Relaxed surfaces of Ti4CN (Imma)

Miller indices refer to the conventional cell with roughly a = 6.0 Å, b = 6.1 Å, c = 8.5 Å. A slab's termination, or an adsorbate's site, needn't be the most stable one. Unless it was free, the lattice is the bulk crystal's, which may come from another functional.

A (110) slab (6 C, 6 N and 24 Ti atoms, net moment 2.3 μB), relaxed in r2SCAN:
36
Lattice="6.018 0 0 0.0006 6.018 0 0 0 25.4395" pbc="T T F"
N 4.512 1.504 7.329
C 4.512 4.517 7.289
Ti 3.113 0.014 7.527
Ti 5.914 0.014 7.485
Ti 3.096 2.998 7.538
Ti 5.917 2.998 7.544
Ti 1.52 1.447 9.535
Ti 4.505 1.473 9.505
Ti 4.504 4.53 9.494
C 6.009 6.016 9.549
Ti 1.518 4.585 9.553
N 3.024 6.016 9.562
C 1.516 1.516 11.65
Ti 0.078 6.013 11.621
Ti 2.948 6.015 11.604
Ti 0.076 3.03 11.701
Ti 2.961 3.033 11.689
N 1.516 4.521 11.65
Ti 1.512 4.467 13.739
Ti 1.509 1.581 13.751
Ti 4.545 1.595 13.836
N 0.021 3.026 13.789
C 3.027 3.026 13.79
Ti 4.547 4.465 13.819
Ti 0.012 0.039 15.945
Ti 3.069 0.037 15.935
N 4.544 1.519 15.878
Ti 3.095 3.022 15.905
Ti 5.976 3.024 15.887
C 4.545 4.552 15.89
Ti 1.544 1.447 17.901
Ti 4.529 1.429 17.913
Ti 1.545 4.643 17.896
Ti 4.528 4.646 17.955
N 3.038 0.03 18.11
C 0.025 0.031 18.15

A (001) slab (6 C, 6 N and 24 Ti atoms, net moment 1.5 μB), relaxed in r2SCAN with the first 12 atoms held:
36
Lattice="5.9992 0 0 0 6.0373 0 0 0 25.4227" pbc="T T F"
Ti 3 0.071 11.605
N 1.5 1.509 11.642
N 4.499 1.509 11.642
Ti 3 2.947 11.605
Ti 0 0.071 11.68
Ti 0 2.947 11.68
Ti 1.456 1.509 13.722
Ti 4.543 1.509 13.722
C 0 0 13.77
C 0 3.019 13.77
Ti 1.456 4.528 13.818
Ti 4.543 4.528 13.818
N 1.502 4.528 7.303
N 4.497 4.528 7.303
Ti 0 3.119 7.543
Ti 3 3.135 7.495
Ti 0 5.937 7.543
Ti 3 5.921 7.495
Ti 1.547 1.509 9.537
Ti 4.452 1.509 9.537
C 3 3.032 9.548
Ti 1.511 4.528 9.484
Ti 4.488 4.528 9.484
C 3 6.024 9.548
Ti 0 3.1 15.874
Ti 3 3.055 15.933
N 1.511 4.528 15.874
N 4.488 4.528 15.874
Ti 0 5.956 15.874
Ti 3 6.001 15.933
Ti 1.581 1.509 17.902
Ti 4.418 1.509 17.902
Ti 1.587 4.528 17.918
Ti 4.412 4.528 17.918
C 3 0 18.122
C 3 3.018 18.122

A (101) slab (6 C, 6 N and 24 Ti atoms, net moment 5.6 μB), relaxed in r2SCAN with the first 12 atoms held:
36
Lattice="6.018 0 0 -2.9896 5.2228 0 0 0 28.1756" pbc="T T F"
Ti 0.071 0.041 12.266
Ti 2.963 0.027 12.253
Ti 1.514 2.529 12.266
Ti -1.474 2.599 12.308
N 0.019 1.734 13.471
C 3.028 1.734 13.471
C -1.476 4.345 13.471
Ti 1.511 0.868 14.633
Ti 4.542 0.939 14.675
Ti -0.034 3.426 14.675
Ti 3.093 3.441 14.688
N -1.476 2.601 15.922
Ti 2.927 3.537 7.338
Ti 4.499 0.792 7.391
Ti 1.521 0.863 7.439
Ti 0.072 3.537 7.391
N 3.006 0.001 8.564
C 1.518 2.615 8.555
C 3.027 5.217 8.555
Ti 1.512 4.357 9.732
Ti 0.061 1.71 9.782
Ti 2.957 1.695 9.774
Ti -1.477 4.426 9.774
N 1.514 0.867 11.021
Ti -0.019 1.756 17.151
Ti 3.089 1.769 17.162
Ti -1.476 4.274 17.162
Ti 1.552 4.334 17.16
C 4.54 0.85 18.383
C 0.042 3.472 18.383
N 3.046 3.468 18.381
Ti -1.474 2.599 19.476
Ti 1.557 2.718 19.603
Ti 0.15 5.147 19.637
Ti 2.957 5.133 19.603
N 1.566 4.326 20.625

A (011) slab (6 C, 6 N and 24 Ti atoms, net moment 7.3 μB), relaxed in r2SCAN with the first 12 atoms held:
36
Lattice="5.9992 0 0 2.9996 5.2171 0 0 0 28.2137" pbc="T T F"
Ti 0 0 12.326
Ti 4.543 2.659 12.274
Ti 7.455 2.659 12.274
Ti 5.999 5.157 12.283
C 5.999 1.747 13.478
N 4.499 4.355 13.478
N 7.499 4.355 13.478
Ti 5.999 3.493 14.629
Ti 1.456 0.834 14.681
Ti 4.543 0.834 14.681
Ti 3 3.554 14.672
C 0 0 15.94
Ti 1.579 0.945 7.345
Ti 4.42 0.945 7.345
Ti 3 3.428 7.41
Ti 5.999 3.476 7.45
C 3 0.023 8.545
N 4.501 2.614 8.551
N 7.497 2.614 8.551
Ti 3 1.762 9.708
Ti 5.999 1.822 9.752
Ti 4.534 4.325 9.757
Ti 7.464 4.325 9.757
C 5.999 3.492 11.018
Ti 3 1.728 17.187
Ti 5.999 1.686 17.196
Ti 4.469 4.375 17.191
Ti 7.53 4.375 17.191
N 1.5 0.866 18.408
N 4.499 0.866 18.408
C 3 3.467 18.414
Ti 0 0 19.489
Ti 3 0.099 19.592
Ti 1.584 2.528 19.628
Ti 4.415 2.528 19.628
C 3 1.699 20.703

A (101) slab (12 C, 12 N and 48 Ti atoms, net moment 15 μB), relaxed in r2SCAN:
72
Lattice="6.018 0 0 -0.0387 10.4457 0 0 0 29.41" pbc="T T F"
N 0.02 1.753 7.532
Ti 4.623 0.933 8.529
Ti 1.409 0.945 8.566
Ti 0.011 3.364 8.559
Ti 1.577 6.155 8.591
Ti 2.988 3.507 8.689
Ti 4.441 6.145 8.655
Ti 2.99 8.636 8.664
Ti 5.974 8.673 8.703
C 0 0.006 9.768
N 1.499 2.61 9.765
C 4.509 2.608 9.76
C 2.983 5.228 9.814
C 1.475 7.831 9.824
N 4.488 7.842 9.828
Ti 0.005 1.747 10.989
Ti 2.993 1.802 10.986
Ti 1.532 4.298 11.008
Ti 4.457 4.316 11.016
Ti 2.994 6.97 10.989
Ti 5.979 7.039 11.037
Ti 4.537 9.548 11.018
Ti 1.413 9.558 11.028
N 2.992 3.464 12.243
N 5.98 8.718 12.269
Ti 1.54 2.628 13.479
Ti 4.435 2.643 13.493
Ti 2.992 5.131 13.485
Ti 5.978 5.212 13.53
Ti 1.405 7.885 13.509
Ti 4.531 7.87 13.496
Ti -0.038 10.376 13.518
Ti 2.949 10.432 13.547
C 2.99 1.734 14.705
C 1.476 4.34 14.691
N 4.486 4.34 14.691
C 5.98 6.957 14.705
N 1.456 9.573 14.719
C 4.465 9.573 14.718
Ti 1.546 0.825 15.917
Ti 4.441 0.84 15.931
Ti 2.993 3.482 15.863
Ti 5.98 3.537 15.892
Ti 1.411 6.043 15.914
Ti 4.536 6.028 15.901
Ti 5.982 8.702 15.88
Ti 2.95 8.783 15.925
N 5.979 5.195 17.141
N 2.988 0.003 17.167
Ti 2.987 1.666 18.423
Ti 5.976 1.72 18.421
Ti 1.405 4.366 18.392
Ti 4.529 4.355 18.382
Ti 2.948 6.943 18.421
Ti 5.981 6.875 18.373
Ti 1.485 9.597 18.394
Ti 4.41 9.616 18.402
N 4.482 0.857 19.645
C 5.98 3.461 19.642
N 1.454 6.071 19.582
C 4.467 6.082 19.586
C 2.959 8.685 19.596
C 1.472 0.859 19.65
Ti 5.986 5.24 20.707
Ti 2.952 5.278 20.746
Ti 2.954 10.407 20.721
Ti 4.572 2.523 20.844
Ti 1.501 7.768 20.755
Ti 4.365 7.758 20.819
Ti 5.97 0.103 20.851
Ti 1.358 2.535 20.881
N 5.96 1.715 21.878

A (011) slab (12 C, 12 N and 48 Ti atoms, net moment 16.2 μB), relaxed in r2SCAN:
72
Lattice="6.018 0 0 0.0375 10.4017 0 0 0 29.4722" pbc="T T F"
C 0.019 0.014 7.494
Ti 1.407 0.817 8.604
Ti 4.611 0.833 8.569
Ti 3.02 3.559 8.637
Ti 1.614 6.021 8.616
Ti 0.047 8.772 8.56
Ti 6.006 3.474 8.726
Ti 4.471 6.03 8.685
Ti 3.023 8.643 8.714
N 6.01 1.722 9.792
C 1.511 4.332 9.828
N 4.513 4.319 9.832
N 3.014 6.936 9.824
N 1.526 9.534 9.784
C 4.545 9.536 9.777
Ti 1.449 2.601 11.023
Ti 4.565 2.616 11.017
Ti 6.007 5.144 11.036
Ti 3.023 5.205 10.983
Ti 1.565 7.834 11.011
Ti 4.493 7.813 11.015
Ti 3.024 10.355 11.003
Ti 6.05 10.399 11.007
C 6.015 3.446 12.286
C 3.026 8.674 12.266
Ti 6.019 1.769 13.547
Ti 1.441 4.282 13.546
Ti 4.568 4.3 13.538
Ti 3.031 6.992 13.521
Ti 1.575 9.516 13.53
Ti 4.472 9.498 13.537
Ti 2.989 1.718 13.587
Ti 6.018 6.921 13.575
N 1.494 2.585 14.745
C 4.502 2.586 14.745
N 6.017 5.19 14.736
C 1.514 7.793 14.727
N 4.523 7.794 14.727
N 3.027 10.39 14.736
Ti 1.544 0.881 15.935
Ti 4.442 0.864 15.943
Ti 6.017 3.458 15.898
Ti 1.448 6.079 15.934
Ti 4.575 6.097 15.926
Ti 6.016 8.61 15.925
Ti 3.028 8.661 15.885
Ti 2.985 3.387 15.952
C 2.99 1.705 17.206
C 6.019 6.933 17.186
Ti 6.027 5.235 18.436
Ti 4.568 7.779 18.449
Ti 2.992 0.024 18.469
Ti 4.451 2.545 18.462
Ti 1.523 2.566 18.457
Ti 2.993 5.174 18.49
Ti 1.452 7.763 18.455
Ti 6.021 10.382 18.465
N 3.002 3.443 19.649
C 4.505 6.047 19.645
N 1.503 6.06 19.64
C 1.472 0.843 19.695
N 4.49 0.845 19.688
N 6.024 8.657 19.68
Ti 6.028 6.905 20.746
Ti 2.993 1.736 20.758
Ti 1.545 4.349 20.787
Ti 2.996 6.82 20.835
Ti 5.969 1.608 20.912
Ti 4.402 4.359 20.856
Ti 1.405 9.546 20.903
Ti 4.609 9.562 20.868
C 5.997 10.365 21.978

A (312) slab (12 C, 12 N and 48 Ti atoms, net moment 14.4 μB), relaxed in r2SCAN with the first 30 atoms held:
72
Lattice="6.018 0 0 0.0393 14.7723 0 0 0 26.8406" pbc="T T F"
Ti 3.093 6.133 11.671
Ti 5.985 6.124 11.654
C 0.039 9.853 11.689
N 3.048 9.853 11.689
Ti 0.111 13.583 11.725
Ti 3.002 13.574 11.708
Ti 4.54 8.651 12.499
Ti 1.514 1.158 12.551
Ti 4.544 1.21 12.614
N 4.542 4.931 12.556
Ti 1.553 8.704 12.562
C 1.553 12.317 12.556
N 0.019 0.008 13.423
C 3.028 0.008 13.423
Ti 5.991 3.729 13.442
Ti 0.104 11.06 13.404
Ti 2.995 11.05 13.387
Ti 3.1 3.738 13.459
Ti 1.551 13.578 14.232
C 4.542 2.471 14.29
Ti 1.554 6.137 14.347
Ti 4.542 6.085 14.284
N 1.553 9.857 14.29
Ti 4.581 13.63 14.295
Ti 3.093 1.214 15.138
Ti 5.984 1.205 15.121
C 0.038 4.935 15.157
N 3.047 4.935 15.157
Ti 0.11 8.665 15.192
Ti 3.001 8.655 15.175
Ti 1.53 1.077 7.528
Ti 4.501 1.127 7.596
Ti 2.921 3.697 8.237
C 0.054 14.608 8.172
N 3.044 14.627 8.207
Ti 0.073 3.68 8.284
C 1.513 2.433 9.094
Ti 1.51 6.043 9.113
Ti 4.547 13.586 9.135
Ti 4.551 6.094 9.178
Ti 1.559 13.614 9.163
Ti 0.027 1.17 9.937
Ti 2.982 1.174 9.946
C 3.03 4.908 9.939
N 6.03 4.91 9.947
Ti 3.09 8.657 10.023
Ti 5.987 8.661 9.985
N 1.509 0.006 10.847
Ti 1.508 3.71 10.76
Ti 4.541 3.758 10.832
C 4.546 7.397 10.802
Ti 1.556 11.059 10.904
Ti 4.547 11.067 10.888
Ti 4.539 3.767 15.916
Ti 1.553 11.054 16.017
Ti 4.584 11.151 15.99
N 4.541 0.084 16.073
Ti 1.555 3.83 16.086
C 1.551 7.399 16.052
Ti 3.168 13.543 16.755
Ti 5.998 13.551 16.767
Ti 0.145 6.108 16.921
Ti 2.959 6.106 16.892
N 0.05 9.878 16.877
C 3.083 9.886 16.881
N 1.563 5.009 17.588
Ti 1.561 8.703 17.642
Ti 4.585 8.811 17.829
C 4.584 12.463 17.795
Ti 3.19 11.138 18.518
Ti 5.979 11.125 18.474
N 4.593 10.077 19.269

A (102) slab (12 C, 12 N and 48 Ti atoms, net moment 17.4 μB), relaxed in r2SCAN:
72
Lattice="6.0373 0 0 0 14.7101 0 0 0 25.1122" pbc="T T F"
Ti 0.047 11.053 7.511
Ti 2.875 11.053 7.511
Ti 1.461 8.728 8.223
N 1.461 12.315 8.162
Ti 4.48 1.225 8.325
Ti 1.461 1.318 8.342
N 4.48 5.009 8.348
Ti 4.48 8.642 8.347
Ti 3.087 6.085 9.082
Ti 5.872 6.085 9.082
C 2.961 9.813 9.14
C 5.998 9.813 9.14
Ti 0.019 13.515 9.059
Ti 2.902 13.515 9.059
Ti 4.48 3.754 9.818
N 4.48 7.343 9.935
N 1.461 14.704 9.933
C 4.48 14.669 9.888
Ti 4.48 10.972 9.993
Ti 1.461 11.063 9.962
Ti 1.461 3.626 10.052
Ti 2.929 1.14 10.802
Ti 6.03 1.14 10.803
C 2.974 4.865 10.755
C 5.985 4.865 10.755
Ti 3.045 8.588 10.827
Ti 5.914 8.588 10.827
Ti 1.461 6.045 11.647
Ti 4.48 6.1 11.635
Ti 1.461 13.518 11.64
N 1.461 2.436 11.695
N 4.48 9.8 11.73
Ti 4.48 13.533 11.726
Ti 0.007 3.677 12.5
Ti 2.915 3.677 12.5
Ti 3.026 11.003 12.612
Ti 5.934 11.002 12.612
C 2.97 14.695 12.556
C 5.989 14.695 12.556
Ti 1.461 1.146 13.386
N 1.461 4.879 13.382
N 4.48 12.244 13.417
Ti 4.48 1.161 13.472
Ti 1.461 8.579 13.477
Ti 4.48 8.635 13.465
Ti 0.026 6.092 14.286
Ti 2.896 6.092 14.286
Ti 3.011 13.54 14.31
Ti 5.948 13.54 14.31
C 2.966 9.815 14.357
C 5.993 9.815 14.357
Ti 1.461 3.708 15.119
Ti 4.48 11.053 15.061
C 1.461 0.011 15.224
Ti 4.48 3.617 15.151
N 1.461 7.337 15.178
N 4.48 14.686 15.179
Ti 1.461 10.926 15.295
C 2.979 4.867 15.973
C 5.98 4.867 15.973
Ti 0.069 8.595 16.03
Ti 2.853 8.595 16.03
Ti 3.038 1.164 16.053
Ti 5.921 1.164 16.053
Ti 1.461 6.038 16.765
N 1.461 9.671 16.764
Ti 4.479 13.362 16.77
Ti 1.461 13.455 16.787
Ti 4.48 5.952 16.889
N 4.48 2.365 16.95
Ti 3.066 3.627 17.601
Ti 5.893 3.627 17.601

A (211) slab (8 C, 8 N and 32 Ti atoms, net moment 8.6 μB), relaxed in r2SCAN with the first 17 atoms held:
48
Lattice="6.018 0 0 -2.9891 9.997 0 0 0 25.6064" pbc="T T F"
Ti 1.512 3.227 11.16
Ti 4.542 3.268 11.231
Ti -0.026 8.212 11.235
Ti 3.1 8.219 11.253
C -1.475 6.827 11.852
Ti 1.514 0.39 12.473
Ti 4.544 0.43 12.544
Ti -0.033 5.436 12.451
Ti 3.093 5.442 12.469
N 4.542 4.104 13.133
C 0.039 9.103 13.133
N 3.048 9.103 13.133
Ti -1.478 7.779 13.721
Ti -0.027 2.767 13.797
Ti 3.1 2.773 13.815
Ti 1.553 7.819 13.793
C 4.542 1.382 14.414
Ti 1.534 1.199 7.519
Ti 4.503 1.229 7.588
C 3.047 9.86 7.935
N 0.019 9.872 7.973
Ti 0.067 3.638 8.715
Ti 2.951 3.643 8.676
Ti -1.467 8.708 8.738
Ti 1.521 8.687 8.715
C 1.515 2.267 9.288
Ti 0.03 0.872 9.907
Ti 2.983 0.871 9.918
Ti -1.473 5.882 10.001
Ti 1.518 5.889 9.985
N 0.018 4.57 10.548
C 3.03 4.564 10.54
N -1.48 9.557 10.599
Ti -1.477 4.974 15.041
Ti 1.556 5.064 15.034
Ti 2.973 9.953 15.024
Ti 0.129 9.961 15.05
C 0.052 3.671 15.697
N 3.039 3.664 15.691
N 1.553 8.69 15.766
Ti 4.547 2.38 16.232
Ti 0.136 7.283 16.203
Ti 2.972 7.29 16.215
Ti 1.555 2.452 16.437
C 1.555 6.044 17.04
Ti 0.16 4.618 17.526
Ti 2.95 4.612 17.481
N 1.564 3.443 18.083

A (312) slab (12 C, 12 N and 48 Ti atoms, net moment 14.4 μB), relaxed in r2SCAN with the first 36 atoms held:
72
Lattice="6.018 0 0 0.0393 14.7723 0 0 0 25.9551" pbc="T T F"
Ti 0.065 1.206 10.78
Ti 2.956 1.197 10.763
N 0.019 4.927 10.798
C 3.028 4.927 10.798
Ti 5.992 8.647 10.817
Ti 3.1 8.657 10.834
Ti 1.512 3.724 11.608
N 1.514 0.004 11.665
Ti 4.542 3.777 11.671
C 4.543 7.39 11.665
Ti 4.543 11.003 11.66
Ti 1.555 11.056 11.723
Ti 3.093 6.133 12.513
Ti 5.985 6.124 12.496
C 0.039 9.853 12.532
N 3.048 9.853 12.532
Ti 0.111 13.583 12.568
Ti 3.002 13.574 12.551
Ti 4.54 8.651 13.341
Ti 1.514 1.158 13.394
N 4.542 4.931 13.399
Ti 1.553 8.704 13.404
C 1.553 12.317 13.399
Ti 4.544 1.21 13.456
Ti 0.104 11.06 14.247
Ti 2.995 11.05 14.23
N 0.019 0.008 14.266
C 3.028 0.008 14.266
Ti 3.1 3.738 14.301
Ti 5.991 3.729 14.284
C 4.542 2.471 15.132
Ti 4.542 6.085 15.127
N 1.553 9.857 15.132
Ti 1.551 13.578 15.075
Ti 4.581 13.63 15.138
Ti 1.554 6.137 15.19
Ti 3.11 13.48 7.512
Ti 5.959 13.483 7.463
C 4.545 12.16 8.119
Ti 4.497 1.042 8.206
Ti 1.515 1.154 8.295
Ti 0.069 3.706 9.134
Ti 2.939 3.723 9.089
N 3.051 14.749 9.097
C 6.05 14.742 9.086
Ti 3.129 11.093 9.176
Ti 5.949 11.094 9.183
C 1.519 2.456 9.918
Ti 1.514 6.046 9.932
N 4.543 9.786 9.881
Ti 4.541 13.487 9.924
Ti 1.555 13.599 9.949
Ti 4.55 6.096 10.029
Ti 3.14 1.15 16.023
Ti 5.944 1.15 15.99
C 0.041 4.928 16.031
N 3.046 4.925 16.026
Ti 0.087 8.656 16.021
Ti 3.031 8.669 16.029
N 4.554 0.046 16.668
Ti 4.542 3.733 16.757
Ti 1.54 10.986 16.8
Ti 4.572 10.98 16.792
Ti 1.555 3.811 16.935
C 1.556 7.395 16.899
Ti 2.956 6.103 17.716
Ti 0.158 6.109 17.754
N 0.058 9.98 17.758
C 3.044 10.004 17.795
N 1.566 5.001 18.43
Ti 4.578 8.727 18.372
Ti 1.534 8.77 18.444

A (103) slab (8 C, 8 N and 32 Ti atoms, net moment 8.1 μB), relaxed in r2SCAN with the first 17 atoms held:
48
Lattice="6.0373 0 0 -3.0186 9.9541 0 0 0 25.6234" pbc="T T F"
Ti 1.509 6.719 11.245
Ti -1.509 6.76 11.159
Ti 0.071 1.786 11.255
Ti 2.947 1.786 11.255
N 1.509 3.158 11.862
Ti 0.071 4.53 12.47
Ti 2.947 4.53 12.47
Ti -1.509 9.551 12.479
Ti 1.509 9.51 12.565
C 0 0.893 13.144
C 3.019 0.893 13.144
N 1.509 5.87 13.144
Ti 1.509 2.229 13.724
Ti 4.528 2.188 13.81
Ti 0.071 7.21 13.819
Ti 2.947 7.21 13.819
N 1.509 8.581 14.427
Ti -1.509 8.709 7.538
Ti 1.509 8.69 7.582
C 0.009 0.11 7.944
C 3.01 0.11 7.944
Ti 1.509 1.295 8.721
Ti 4.528 1.307 8.7
Ti -0.069 6.349 8.715
Ti 3.087 6.349 8.715
N -1.509 7.697 9.31
Ti -0.04 9.075 9.911
Ti 3.059 9.075 9.911
Ti 1.509 4.083 10.027
Ti 4.528 4.086 9.956
N 1.509 0.444 10.597
C -0.003 5.407 10.56
C 3.022 5.407 10.56
Ti 3.114 0.03 15.047
Ti 5.942 0.03 15.047
Ti 4.528 4.918 15.033
Ti 1.509 4.987 15.051
C -0.013 6.315 15.71
C 3.032 6.315 15.71
N 4.528 1.295 15.785
Ti -0.089 2.709 16.199
Ti 3.108 2.709 16.199
Ti 1.509 7.601 16.238
Ti -1.509 7.529 16.493
N 4.528 3.932 17.016
Ti -0.125 5.321 17.498
Ti 3.144 5.321 17.498
N -1.509 6.483 18.113

A (211) slab (8 C, 8 N and 32 Ti atoms, net moment 8.6 μB), relaxed in r2SCAN with the first 19 atoms held:
48
Lattice="6.018 0 0 -2.9891 9.997 0 0 0 24.9427" pbc="T T F"
N 0.019 4.551 10.571
C 3.028 4.551 10.571
N -1.475 9.55 10.571
Ti 1.512 3.227 11.16
Ti 4.542 3.268 11.231
Ti -0.026 8.212 11.235
Ti 3.1 8.219 11.253
C -1.475 6.827 11.852
Ti 1.514 0.39 12.473
Ti 4.544 0.43 12.544
Ti -0.033 5.436 12.451
Ti 3.093 5.442 12.469
N 4.542 4.104 13.133
C 0.039 9.103 13.133
N 3.048 9.103 13.133
Ti -1.478 7.779 13.721
Ti -0.027 2.767 13.797
Ti 3.1 2.773 13.815
Ti 1.553 7.819 13.793
Ti 1.535 1.204 7.501
Ti 4.507 1.235 7.578
C 3.054 9.874 7.922
N 0.018 9.888 7.963
N 1.504 4.897 8.17
Ti 0.109 3.702 8.688
Ti 2.916 3.702 8.651
Ti -1.462 8.725 8.731
Ti 1.523 8.741 8.744
C 1.511 2.284 9.264
Ti 1.518 5.836 9.84
Ti 0.038 0.874 9.895
Ti 2.98 0.885 9.907
Ti -1.475 5.879 10.029
C 4.54 1.37 14.451
Ti -1.48 4.969 15.028
Ti 2.969 9.949 15.019
Ti 0.127 9.959 15.045
Ti 1.554 5.059 15.077
C 0.044 3.68 15.676
N 3.04 3.674 15.666
N 1.55 8.683 15.763
Ti 0.141 7.279 16.224
Ti 2.969 7.278 16.228
Ti 4.537 2.401 16.257
Ti 1.55 2.463 16.369
C 1.546 6.055 17.09
Ti 2.994 4.663 17.442
Ti 0.124 4.641 17.495

A (132) slab (12 C, 12 N and 48 Ti atoms, net moment 16.6 μB), relaxed in r2SCAN with the first 30 atoms held:
72
Lattice="6.018 0 0 0.037 14.71 0 0 0 26.8799" pbc="T T F"
Ti 1.442 6.114 11.649
Ti 4.568 6.127 11.663
C 1.513 9.813 11.696
N 4.522 9.813 11.696
Ti 1.584 13.512 11.742
Ti 4.476 13.499 11.728
Ti 6.017 8.607 12.489
Ti 2.987 1.168 12.573
Ti 6.018 1.209 12.643
C 6.017 4.908 12.566
Ti 3.029 8.649 12.559
N 3.027 12.263 12.566
N 1.495 0.004 13.437
C 4.504 0.004 13.437
Ti 1.578 11.028 13.404
Ti 4.469 11.015 13.39
Ti 1.448 3.69 13.469
Ti 4.575 3.703 13.483
Ti 3.027 13.508 14.23
N 6.018 2.454 14.307
Ti 6.015 6.068 14.314
C 3.027 9.809 14.307
Ti 0.039 13.55 14.3
Ti 3.027 6.11 14.384
Ti 1.442 1.206 15.131
Ti 4.569 1.219 15.145
C 1.514 4.905 15.178
N 4.523 4.905 15.178
Ti 1.585 8.603 15.224
Ti 4.476 8.591 15.21
Ti 3.003 1.133 7.564
Ti 5.973 1.156 7.587
C 1.523 14.574 8.162
N 4.518 14.592 8.199
Ti 1.547 3.668 8.308
Ti 4.397 3.69 8.253
N 2.989 2.451 9.114
Ti 2.99 6.039 9.085
Ti 3.032 13.554 9.127
Ti 6.02 13.567 9.13
Ti 6.027 6.09 9.207
Ti 1.498 1.204 9.926
Ti 4.454 1.207 9.933
C 4.498 4.902 9.944
N 1.499 4.908 9.953
Ti 1.414 8.625 9.991
Ti 4.585 8.614 10.035
C 2.983 0.011 10.844
Ti 2.985 3.701 10.751
Ti 6.02 3.73 10.819
N 6.024 7.37 10.82
Ti 6.021 10.994 10.846
Ti 3.03 11.025 10.937
Ti 6.016 3.721 15.919
Ti 0.038 11.073 16.003
C 6.017 0.103 16.123
Ti 3.035 3.774 16.108
N 3.026 7.36 16.083
Ti 3.026 11.019 16.052
Ti 1.456 13.459 16.793
Ti 4.638 13.455 16.784
Ti 1.624 6.097 16.916
Ti 4.438 6.092 16.882
N 1.524 9.823 16.91
C 4.555 9.828 16.913
C 3.047 4.971 17.663
Ti 3.035 8.664 17.664
Ti 0.046 8.749 17.849
N 0.036 12.378 17.785
Ti 1.427 11.092 18.491
Ti 4.668 11.108 18.533
C 0.054 10.012 19.348

A (102) slab (12 C, 12 N and 48 Ti atoms, net moment 15.2 μB), relaxed in r2SCAN with the first 36 atoms held:
72
Lattice="6.0373 0 0 0 14.7101 0 0 0 25.9629" pbc="T T F"
Ti 4.528 3.733 10.821
N 4.528 7.347 10.834
Ti 1.509 11.017 10.77
Ti 4.528 10.962 10.847
N 1.509 14.702 10.834
Ti 1.509 3.678 10.898
Ti 0.071 1.194 11.732
Ti 2.947 1.194 11.732
C 0 4.893 11.702
C 3.019 4.893 11.702
Ti 3.09 8.592 11.671
Ti 5.966 8.592 11.671
Ti 4.528 6.108 12.505
N 1.509 2.439 12.569
Ti 1.509 6.053 12.583
N 4.528 9.794 12.569
Ti 1.509 13.535 12.556
Ti 4.528 13.48 12.634
Ti 0.071 3.684 13.407
Ti 2.947 3.684 13.407
C 0 14.695 13.437
C 3.019 14.695 13.437
Ti 3.09 10.996 13.468
Ti 5.966 10.996 13.468
Ti 1.509 1.2 14.241
Ti 4.528 1.145 14.318
N 1.509 4.886 14.305
Ti 4.528 8.627 14.291
N 4.528 12.241 14.305
Ti 1.509 8.572 14.369
Ti 3.09 13.486 15.142
Ti 5.966 13.486 15.142
Ti 0.071 6.087 15.203
Ti 2.947 6.087 15.203
C 0 9.787 15.173
C 3.019 9.787 15.173
Ti 1.509 13.538 7.534
Ti 4.528 13.512 7.589
C 0.008 0.096 8.161
C 3.01 0.096 8.161
Ti 0.092 11.03 8.289
Ti 2.927 11.03 8.289
Ti 1.509 1.116 9.139
Ti 4.528 1.109 9.128
Ti 1.509 8.664 9.075
N 1.509 12.261 9.123
Ti 4.528 8.597 9.203
N 4.528 4.941 9.3
Ti 0.039 13.508 9.943
Ti 2.98 13.508 9.943
Ti 3.131 6.048 9.966
Ti 5.924 6.048 9.966
C 0.004 9.794 9.958
C 3.015 9.794 9.958
Ti 4.528 10.975 15.921
Ti 4.528 3.591 16.04
Ti 1.509 3.669 16.022
N 1.509 7.323 16.078
Ti 1.509 10.9 16.132
N 4.528 14.606 16.088
Ti 3.121 1.212 16.786
Ti 5.935 1.212 16.786
C 3.032 4.86 16.879
C 6.024 4.86 16.879
Ti 0.113 8.592 16.892
Ti 2.906 8.592 16.892
N 1.509 9.682 17.612
Ti 1.509 6.018 17.669
N 4.528 2.252 17.82
Ti 4.528 5.904 17.841
Ti 3.078 3.524 18.437
Ti 5.978 3.524 18.437

A (103) slab (8 C, 8 N and 32 Ti atoms, net moment 10.1 μB), relaxed in r2SCAN with the first 19 atoms held:
48
Lattice="6.0373 0 0 -3.0186 9.9541 0 0 0 24.9486" pbc="T T F"
Ti 4.528 4.128 11.139
Ti -0.071 9.061 11.129
Ti 3.09 9.061 11.129
Ti 1.509 4.087 11.225
N 1.509 0.446 11.804
C 0 5.423 11.804
C 3.019 5.423 11.804
Ti -1.509 6.76 12.384
Ti 0.071 1.786 12.479
Ti 2.947 1.786 12.479
Ti 1.509 6.719 12.47
N 1.509 3.158 13.086
Ti 0.071 4.53 13.694
Ti 2.947 4.53 13.694
Ti -1.509 9.551 13.703
Ti 1.509 9.51 13.789
C 0 0.893 14.369
C 3.019 0.893 14.369
N 1.509 5.87 14.369
Ti -0.028 1.074 7.505
Ti 3.046 1.074 7.505
N 4.528 2.409 7.877
Ti 1.509 8.709 8.547
Ti -0.098 3.605 8.721
Ti 3.116 3.605 8.721
Ti -1.509 8.677 8.69
N -1.509 5.02 9.168
C 0.014 9.951 9.254
C 3.004 9.951 9.254
Ti 1.509 1.332 9.892
Ti 4.528 1.394 9.866
Ti -0.09 6.284 9.903
Ti 3.109 6.284 9.903
N -1.509 7.674 10.485
Ti 1.509 2.226 14.894
Ti 0.041 7.203 15.048
Ti 2.977 7.203 15.048
Ti 4.528 2.179 15.114
N 1.509 8.59 15.663
Ti 1.509 5.04 16.227
Ti -1.509 5.065 16.216
Ti 3.132 0.027 16.266
Ti 5.924 0.027 16.266
N 4.528 1.22 16.782
C 0.013 6.217 17.017
C 3.006 6.217 17.017
Ti -1.509 7.574 17.385
Ti 1.509 7.563 17.428
